Relaxed structures from a DFT study of H at the Σ9 (221)[1-10] symmetric tilt grain boundary in fcc Rh

They can include metastable forms and reference structures, such as a clean host or a free molecule. Learned potentials proposed many of the starting structures, and made any amorphous part.

A slab (HRh152, net moment 7 μB), relaxed in r2SCAN with the first 24 atoms held:
153
Lattice="5.3749 8.0623 0 -5.3749 8.0623 0 0 0 36.47" pbc="T T F"
Rh -0.674 2.498 16.539
Rh -3.361 10.56 16.539
Rh -0.673 10.56 16.539
Rh 2.014 10.56 16.539
Rh -4.705 8.234 17.149
Rh -2.017 8.234 17.149
Rh 0.67 8.234 17.149
Rh 3.358 8.234 17.149
Rh -3.361 6.07 17.683
Rh -0.674 6.07 17.683
Rh 2.014 6.069 17.683
Rh -0.673 14.132 17.683
Rh 0.67 2.067 18.78
Rh -2.017 10.13 18.78
Rh 0.67 10.13 18.78
Rh 3.358 10.13 18.78
Rh -0.674 4.225 19.342
Rh 2.014 4.225 19.342
Rh -0.673 12.287 19.342
Rh 2.014 12.287 19.342
Rh -2.017 6.571 19.915
Rh 0.67 6.571 19.915
Rh 3.358 6.571 19.915
Rh 0.67 14.633 19.915
Rh -3.365 5.971 6.5
Rh -0.677 5.971 6.5
Rh 2.011 5.971 6.5
Rh -0.677 14.034 6.5
Rh -2.021 3.79 7.075
Rh 0.667 3.79 7.075
Rh -2.021 11.852 7.075
Rh 0.667 11.853 7.075
Rh -0.677 1.585 7.681
Rh -3.364 9.647 7.681
Rh -0.677 9.647 7.681
Rh 2.01 9.647 7.682
Rh -4.706 7.412 8.236
Rh -2.019 7.412 8.236
Rh 0.669 7.412 8.236
Rh 3.356 7.412 8.236
Rh -3.36 5.15 8.933
Rh -0.673 5.15 8.933
Rh 2.015 5.15 8.933
Rh -0.673 13.212 8.933
Rh 0.672 2.882 9.568
Rh -2.016 10.944 9.568
Rh 0.672 10.944 9.568
Rh 3.359 10.944 9.568
Rh -3.36 8.7 10.165
Rh -0.673 8.7 10.165
Rh 2.015 8.7 10.165
Rh 4.702 8.7 10.165
Rh -2.017 6.474 10.822
Rh 0.67 6.474 10.822
Rh 3.358 6.474 10.822
Rh 0.67 14.536 10.822
Rh -0.675 4.232 11.431
Rh 2.013 4.232 11.431
Rh -0.675 12.294 11.431
Rh 2.013 12.294 11.431
Rh 0.669 2.007 12.081
Rh -2.018 10.069 12.081
Rh 0.669 10.069 12.081
Rh 3.357 10.069 12.081
Rh -3.361 7.854 12.703
Rh -0.673 7.854 12.703
Rh 2.014 7.854 12.703
Rh 4.701 7.854 12.703
Rh -2.017 5.595 13.33
Rh 0.67 5.595 13.331
Rh 3.357 5.595 13.331
Rh 0.67 13.658 13.33
Rh -0.675 3.348 13.989
Rh 2.012 3.348 13.989
Rh -0.675 11.41 13.989
Rh 2.012 11.41 13.989
Rh 0.669 1.122 14.62
Rh -2.018 9.185 14.62
Rh 0.669 9.184 14.62
Rh 3.357 9.184 14.62
Rh -3.362 6.948 15.224
Rh -0.675 6.948 15.224
Rh 2.013 6.948 15.224
Rh -0.675 15.01 15.224
Rh -2.019 4.691 15.861
Rh 0.669 4.691 15.861
Rh -2.019 12.753 15.861
Rh 0.669 12.753 15.861
Rh -3.362 8.755 20.608
Rh -0.675 8.754 20.608
Rh 2.012 8.754 20.608
Rh 4.699 8.754 20.608
Rh 0.669 2.944 21.253
Rh -2.02 11.006 21.253
Rh 0.668 11.006 21.251
Rh 3.356 11.006 21.251
Rh -3.362 5.188 21.847
Rh -0.674 5.187 21.848
Rh 2.013 5.188 21.849
Rh -0.675 13.25 21.848
Rh -4.707 7.409 22.478
Rh -2.018 7.409 22.479
Rh 0.669 7.41 22.48
Rh 3.355 7.409 22.48
Rh -0.675 1.592 23.142
Rh -3.361 9.653 23.14
Rh -0.673 9.654 23.142
Rh 2.013 9.653 23.142
Rh -2.018 3.854 23.765
Rh 0.67 3.854 23.767
Rh -2.017 11.916 23.767
Rh 0.671 11.916 23.765
Rh -3.362 6.07 24.386
Rh -0.675 6.069 24.387
Rh 2.013 6.068 24.39
Rh -0.675 14.131 24.387
Rh -4.703 8.296 25.035
Rh -2.021 8.296 25.035
Rh 0.669 8.291 25.041
Rh 3.356 8.291 25.041
Rh -0.673 2.475 25.647
Rh -0.675 10.537 25.647
Rh 2.014 10.536 25.646
Rh -3.361 10.54 25.652
Rh -2.016 4.699 26.302
Rh 0.67 4.701 26.31
Rh -2.016 12.763 26.309
Rh 0.67 12.762 26.302
Rh -3.36 6.943 26.899
Rh -0.674 6.943 26.896
Rh 2.014 6.942 26.907
Rh -0.671 15.005 26.897
Rh 0.668 1.146 27.534
Rh -2.015 9.208 27.534
Rh 0.672 9.209 27.536
Rh 3.356 9.21 27.535
Rh -0.685 3.402 28.231
Rh 2.012 3.384 28.247
Rh -0.666 11.465 28.231
Rh 2.012 11.474 28.234
Rh -2.023 5.643 28.785
Rh 0.64 5.663 28.815
Rh 3.38 5.663 28.816
Rh 0.668 13.706 28.785
Rh -3.365 7.849 29.392
Rh -0.682 7.853 29.394
Rh 2.01 7.866 29.401
Rh 4.701 7.855 29.393
H 2.015 4.665 29.544
Rh 0.656 1.951 29.981
Rh -2.01 10.013 29.98
Rh 0.669 10.035 29.972
Rh 3.351 10.035 29.972

A slab (HRh152, net moment 6.2 μB), relaxed in r2SCAN with the first 24 atoms held:
153
Lattice="5.3749 8.0623 0 -5.3749 8.0623 0 0 0 36.47" pbc="T T F"
Rh -0.674 2.498 16.539
Rh -3.361 10.56 16.539
Rh -0.673 10.56 16.539
Rh 2.014 10.56 16.539
Rh -4.705 8.234 17.149
Rh -2.017 8.234 17.149
Rh 0.67 8.234 17.149
Rh 3.358 8.234 17.149
Rh -3.361 6.07 17.683
Rh -0.674 6.07 17.683
Rh 2.014 6.069 17.683
Rh -0.673 14.132 17.683
Rh 0.67 2.067 18.78
Rh -2.017 10.13 18.78
Rh 0.67 10.13 18.78
Rh 3.358 10.13 18.78
Rh -0.674 4.225 19.342
Rh 2.014 4.225 19.342
Rh -0.673 12.287 19.342
Rh 2.014 12.287 19.342
Rh -2.017 6.571 19.915
Rh 0.67 6.571 19.915
Rh 3.358 6.571 19.915
Rh 0.67 14.633 19.915
Rh -3.365 5.967 6.501
Rh -0.694 5.953 6.493
Rh 2.01 5.962 6.484
Rh -0.662 14.017 6.494
H 1.998 7.923 6.974
Rh -2.02 3.787 7.078
Rh 0.668 3.787 7.077
Rh -2.023 11.849 7.076
Rh 0.663 11.849 7.078
Rh 2.011 9.659 7.64
Rh -0.663 1.589 7.685
Rh -3.365 9.645 7.682
Rh -0.692 9.652 7.685
Rh -4.705 7.407 8.238
Rh -2.021 7.407 8.237
Rh 0.646 7.407 8.233
Rh 3.376 7.408 8.233
Rh -3.361 5.146 8.937
Rh -0.676 5.147 8.935
Rh 2.014 5.144 8.928
Rh -0.671 13.209 8.934
Rh 0.67 2.882 9.57
Rh -2.016 10.945 9.57
Rh 0.672 10.942 9.571
Rh 3.357 10.942 9.571
Rh -3.361 8.698 10.165
Rh -0.675 8.7 10.168
Rh 2.014 8.704 10.165
Rh 4.702 8.7 10.168
Rh -2.018 6.473 10.824
Rh 0.671 6.475 10.816
Rh 3.356 6.475 10.816
Rh 0.669 14.535 10.824
Rh -0.674 4.233 11.433
Rh 2.012 4.233 11.428
Rh -0.677 12.295 11.433
Rh 2.012 12.293 11.433
Rh 0.67 2.008 12.082
Rh -2.02 10.07 12.082
Rh 0.668 10.069 12.081
Rh 3.357 10.069 12.081
Rh -3.361 7.854 12.704
Rh -0.675 7.853 12.704
Rh 2.014 7.852 12.7
Rh 4.702 7.854 12.704
Rh -2.018 5.595 13.332
Rh 0.669 5.595 13.33
Rh 3.358 5.594 13.33
Rh 0.67 13.658 13.332
Rh -0.676 3.347 13.99
Rh 2.012 3.348 13.988
Rh -0.675 11.41 13.99
Rh 2.012 11.409 13.989
Rh 0.668 1.122 14.621
Rh -2.019 9.184 14.621
Rh 0.669 9.184 14.62
Rh 3.356 9.184 14.62
Rh -3.363 6.948 15.225
Rh -0.675 6.948 15.224
Rh 2.012 6.948 15.221
Rh -0.675 15.01 15.224
Rh -2.019 4.69 15.861
Rh 0.669 4.691 15.861
Rh -2.019 12.754 15.861
Rh 0.669 12.753 15.862
Rh -3.362 8.754 20.608
Rh -0.675 8.754 20.608
Rh 2.013 8.754 20.608
Rh 4.7 8.754 20.608
Rh 0.669 2.944 21.251
Rh -2.019 11.007 21.251
Rh 0.669 11.007 21.251
Rh 3.356 11.006 21.251
Rh -3.362 5.188 21.848
Rh -0.674 5.188 21.848
Rh 2.013 5.189 21.848
Rh -0.675 13.251 21.848
Rh -4.706 7.41 22.479
Rh -2.019 7.41 22.48
Rh 0.669 7.411 22.48
Rh 3.356 7.411 22.48
Rh -0.674 1.593 23.141
Rh -3.361 9.655 23.141
Rh -0.674 9.655 23.141
Rh 2.014 9.655 23.141
Rh -2.017 3.855 23.765
Rh 0.67 3.855 23.765
Rh -2.017 11.917 23.765
Rh 0.67 11.917 23.765
Rh -3.362 6.07 24.387
Rh -0.674 6.07 24.387
Rh 2.013 6.07 24.387
Rh -0.674 14.132 24.387
Rh -4.706 8.293 25.04
Rh -2.018 8.293 25.04
Rh 0.669 8.293 25.04
Rh 3.357 8.293 25.04
Rh -0.673 2.475 25.647
Rh -3.361 10.537 25.647
Rh -0.673 10.537 25.647
Rh 2.014 10.537 25.647
Rh -2.016 4.7 26.303
Rh 0.671 4.7 26.303
Rh -2.016 12.762 26.303
Rh 0.671 12.762 26.303
Rh -3.36 6.943 26.902
Rh -0.672 6.943 26.902
Rh 2.015 6.944 26.902
Rh -0.672 15.006 26.902
Rh 0.671 1.15 27.536
Rh -2.016 9.213 27.536
Rh 0.671 9.213 27.536
Rh 3.359 9.213 27.536
Rh -0.675 3.412 28.232
Rh 2.013 3.412 28.232
Rh -0.675 11.474 28.232
Rh 2.013 11.474 28.232
Rh -2.02 5.647 28.788
Rh 0.667 5.647 28.788
Rh 3.354 5.647 28.788
Rh 0.667 13.709 28.788
Rh -3.364 7.853 29.395
Rh -0.677 7.853 29.395
Rh 2.011 7.853 29.395
Rh 4.698 7.853 29.395
Rh 0.667 1.972 29.969
Rh -2.02 10.034 29.969
Rh 0.667 10.034 29.969
Rh 3.355 10.034 29.969
